Relaxed structures: I-42d CuAlTe2(110) on Fm-3m Mg2Sn(110)

2 cells of CuAlTe2(110) on 3 of Mg2Sn(110), with [1-10] along [1-1-2]; the film is strained by −2.4% and −3.0% in the plane and +2.3% along its normal. The learned potential PET-MAD placed the film on the substrate, for up to three pairs of terminations. DFT then relaxed up to 6 Å on each side of the interface, with the rest of the substrate held and the rest of the film rigid, and the same atoms of each slab alone.

The interface (18 Al, 18 Cu, 60 Mg, 30 Sn and 36 Te atoms), relaxed in r2SCAN+rVV10:
162
Lattice="4.7641 6.7374 0 -9.5282 6.7374 0 0 0 56" pbc="T T F"
Sn -2.38 3.37 7.083
Sn -7.144 10.107 7.083
Sn -2.38 10.107 7.083
Mg 0.003 1.825 7.368
Mg -4.761 4.908 7.369
Mg 0.003 4.908 7.369
Mg -4.761 8.563 7.368
Mg 0.003 8.563 7.368
Mg -4.761 11.646 7.369
Mg -2.379 5.004 9.549
Mg 2.385 5.004 9.549
Mg -2.379 11.741 9.549
Sn -0.001 0 9.578
Mg -2.381 1.732 9.552
Sn -4.766 6.738 9.578
Sn -0.001 6.738 9.578
Mg -7.146 8.47 9.552
Mg -2.381 8.47 9.552
Mg 0 1.684 11.974
Sn -2.382 3.369 11.974
Sn 2.382 3.369 11.974
Mg -4.764 5.053 11.974
Mg 0 5.053 11.974
Mg -4.764 8.422 11.974
Mg 0 8.422 11.974
Sn -2.382 10.106 11.974
Mg -4.764 11.79 11.974
Sn 0 0 14.357
Mg -2.382 1.684 14.357
Mg -7.146 5.053 14.357
Mg -2.382 5.053 14.357
Mg 2.382 5.053 14.357
Sn -4.764 6.737 14.357
Sn 0 6.737 14.357
Mg -7.146 8.422 14.357
Mg -2.382 8.422 14.357
Mg 0 1.684 16.739
Sn -2.382 3.369 16.739
Sn 2.382 3.369 16.739
Mg -4.764 5.053 16.739
Mg 0 5.053 16.739
Mg -4.764 8.422 16.739
Mg 0 8.422 16.739
Sn -2.382 10.106 16.739
Mg -4.764 11.79 16.739
Sn 0 0 19.121
Mg -2.382 1.684 19.121
Mg -7.146 5.053 19.121
Mg -2.382 5.053 19.121
Mg 2.382 5.053 19.121
Sn -4.764 6.737 19.121
Sn 0 6.737 19.121
Mg -7.146 8.422 19.121
Mg -2.382 8.422 19.121
Mg 0 1.684 21.503
Sn -2.382 3.369 21.503
Sn 2.382 3.369 21.503
Mg -4.764 5.053 21.503
Mg 0 5.053 21.503
Mg -4.764 8.422 21.503
Mg 0 8.422 21.503
Sn -2.382 10.106 21.503
Mg -4.764 11.79 21.503
Sn 0 0 23.885
Mg -2.382 1.684 23.885
Mg -7.146 5.053 23.885
Mg -2.382 5.053 23.885
Mg 2.382 5.053 23.885
Sn -4.764 6.737 23.885
Sn 0 6.737 23.885
Mg -7.146 8.422 23.885
Mg -2.382 8.422 23.885
Sn -2.377 3.288 26.233
Mg -0.087 5.003 26.239
Mg -4.739 8.557 26.17
Sn -2.306 10.13 26.194
Mg -4.705 11.734 26.185
Mg -0.006 1.674 26.258
Sn 2.375 3.418 26.299
Mg -4.655 5.026 26.306
Mg 0.035 8.396 26.284
Mg -2.432 8.412 28.418
Sn -4.76 13.315 28.483
Sn -0.155 6.661 28.632
Sn -4.911 6.895 28.63
Mg -7.309 8.454 28.598
Mg -2.358 11.74 28.619
Mg -2.32 4.689 28.753
Mg 2.273 5.111 28.782
Mg 2.099 8.491 29.201
Te 0.619 3.215 30.711
Cu -3.652 3.696 30.749
Te -1.526 10.02 30.886
Al -8.877 7.316 30.986
Al -1.176 7.395 30.979
Te -3.72 6.33 31.186
Te 2.947 6.641 31.486
Cu 2.571 4.168 31.866
Cu -0.099 4.026 33.095
Cu -2.603 10.736 33.108
Te -2.65 3.298 33.225
Te -7.555 6.534 33.16
Al -5.107 7.37 33.229
Te -5.055 9.973 33.2
Te -0.469 6.55 33.381
Al 1.917 7.5 33.656
Te 0.829 3.193 35.361
Al -3.855 4.051 35.419
Cu -8.556 7.396 35.369
Te -1.57 9.962 35.355
Al -6.237 10.737 35.429
Te -3.962 6.641 35.475
Cu -1.568 7.438 35.509
Te 3.339 6.591 35.609
Al -0.308 4.034 37.618
Te -7.473 6.626 37.583
Te -0.327 6.626 37.583
Cu -5.058 7.394 37.615
Cu 2.088 7.394 37.615
Al -2.69 10.772 37.618
Te -2.76 3.188 37.652
Te -5.142 9.925 37.652
Te 0.865 3.258 39.827
Cu -3.866 4.026 39.793
Te -3.951 6.558 39.759
Te 3.195 6.558 39.759
Al -8.645 7.403 39.794
Al -1.499 7.403 39.794
Te -1.517 9.995 39.827
Cu -6.248 10.763 39.793
Te -2.709 3.257 41.937
Te -5.091 9.995 41.937
Cu -0.293 4.026 41.968
Te -7.524 6.556 42.005
Te -0.378 6.556 42.005
Al -5.072 7.403 41.971
Al 2.074 7.403 41.971
Cu -2.676 10.763 41.968
Te 0.786 3.209 44.113
Al -3.899 4.001 44.126
Te -1.596 9.946 44.113
Al -6.281 10.738 44.126
Te -3.9 6.601 44.204
Te 3.247 6.601 44.204
Cu -8.625 7.405 44.151
Cu -1.479 7.405 44.151
Te -2.746 3.135 46.286
Al -0.334 4.121 46.322
Te -7.373 6.705 46.266
Te -0.227 6.705 46.266
Te -5.128 9.873 46.286
Al -2.716 10.858 46.322
Cu -4.731 7.296 46.585
Cu 2.415 7.296 46.585
Al 0.212 0.86 47.743
Al -2.17 7.598 47.743
Cu -4.314 4.361 47.797
Cu 2.832 4.361 47.797
Te 0.658 3.274 48.556
Te -1.724 10.012 48.556
Te -4.093 6.552 48.951
Te 3.053 6.553 48.951

The strained slab of I-42d CuAlTe2(110) alone (18 Al, 18 Cu and 36 Te atoms), relaxed in r2SCAN+rVV10:
72
Lattice="4.7641 6.7374 0 -9.5282 6.7374 0 0 0 32" pbc="T T F"
Te 0.855 3.381 6.843
Te -1.527 10.119 6.843
Te -3.991 6.713 7.213
Te 3.155 6.713 7.214
Al 0.51 1.217 8.046
Cu -4.29 4.314 7.969
Cu 2.856 4.314 7.969
Al -1.873 7.956 8.046
Cu -0.077 3.754 9.196
Cu -2.46 10.491 9.196
Te -2.629 3.243 9.489
Te -7.537 6.41 9.524
Te -0.391 6.41 9.524
Al -5.127 7.37 9.457
Al 2.019 7.371 9.457
Te -5.011 9.98 9.489
Te 0.857 3.17 11.573
Cu -8.614 7.358 11.641
Cu -1.468 7.359 11.641
Te -1.525 9.908 11.573
Al -3.834 4.039 11.661
Te -3.9 6.629 11.677
Te 3.246 6.629 11.677
Al -6.216 10.776 11.661
Al -0.283 4.01 13.823
Te -7.449 6.602 13.789
Te -0.303 6.602 13.789
Cu -5.033 7.37 13.82
Cu 2.113 7.37 13.82
Al -2.665 10.748 13.823
Te -2.736 3.163 13.857
Te -5.117 9.901 13.857
Te 0.889 3.234 16.032
Cu -3.842 4.002 15.998
Te -3.927 6.534 15.964
Te 3.219 6.534 15.964
Al -8.62 7.379 15.999
Al -1.474 7.379 15.999
Te -1.493 9.971 16.032
Cu -6.224 10.739 15.998
Te -2.685 3.233 18.142
Te -5.067 9.971 18.142
Cu -0.269 4.001 18.173
Te -7.5 6.532 18.21
Te -0.354 6.532 18.21
Al -5.047 7.379 18.176
Al 2.099 7.379 18.176
Cu -2.651 10.739 18.173
Te 0.81 3.185 20.318
Al -3.874 3.977 20.331
Te -1.572 9.922 20.318
Al -6.256 10.714 20.331
Te -3.875 6.577 20.41
Te 3.271 6.577 20.41
Cu -8.6 7.38 20.356
Cu -1.454 7.38 20.356
Te -2.721 3.111 22.491
Al -0.31 4.097 22.527
Te -7.349 6.68 22.471
Te -0.203 6.68 22.471
Te -5.103 9.849 22.491
Al -2.692 10.834 22.527
Cu -4.707 7.272 22.791
Cu 2.439 7.272 22.791
Al 0.236 0.836 23.948
Al -2.146 7.573 23.948
Cu -4.29 4.337 24.002
Cu 2.856 4.337 24.002
Te 0.682 3.25 24.761
Te -1.7 9.987 24.761
Te -4.069 6.528 25.156
Te 3.077 6.528 25.156
